Relaxed crystal structures

CaRhSb (P213), relaxed in r2SCAN:
{"group": "P2_13", "cell": {"a": 6.719}, "sites": [["Ca", "4a", 0.1843, 0.1843, 0.1843], ["Rh", "4a", 0.4382, 0.4382, 0.4382], ["Sb", "4a", 0.8065, 0.8065, 0.8065]]}

LiPtSb (F-43m), relaxed in r2SCAN:
{"group": "F-43m", "cell": {"a": 6.138}, "sites": [["Li", "4a", 0, 0, 0], ["Pt", "4c", 0.25, 0.25, 0.25], ["Sb", "4b", 0.5, 0.5, 0.5]]}

NaPtSb (P213), relaxed in r2SCAN:
{"group": "P2_13", "cell": {"a": 6.775}, "sites": [["Na", "4a", 0.176, 0.176, 0.176], ["Pt", "4a", 0.43, 0.43, 0.43], ["Sb", "4a", 0.8047, 0.8047, 0.8047]]}

YRuSb (F-43m), relaxed in r2SCAN:
{"group": "F-43m", "cell": {"a": 6.509}, "sites": [["Y", "4a", 0, 0, 0], ["Ru", "4c", 0.25, 0.25, 0.25], ["Sb", "4b", 0.5, 0.5, 0.5]]}

LaRuSb (P213), relaxed in r2SCAN:
{"group": "P2_13", "cell": {"a": 6.906}, "sites": [["La", "4a", 0.2101, 0.2101, 0.2101], ["Ru", "4a", 0.4226, 0.4226, 0.4226], ["Sb", "4a", 0.7986, 0.7986, 0.7986]]}

CaNiSb (P213), relaxed in r2SCAN:
{"group": "P2_13", "cell": {"a": 6.521}, "sites": [["Ca", "4a", 0.1879, 0.1879, 0.1879], ["Ni", "4a", 0.4413, 0.4413, 0.4413], ["Sb", "4a", 0.8001, 0.8001, 0.8001]]}

CaNiSb (P213), relaxed in PBE:
{"group": "P2_13", "cell": {"a": 6.563}, "sites": [["Ca", "4a", 0.1909, 0.1909, 0.1909], ["Ni", "4a", 0.4445, 0.4445, 0.4445], ["Sb", "4a", 0.7977, 0.7977, 0.7977]]}
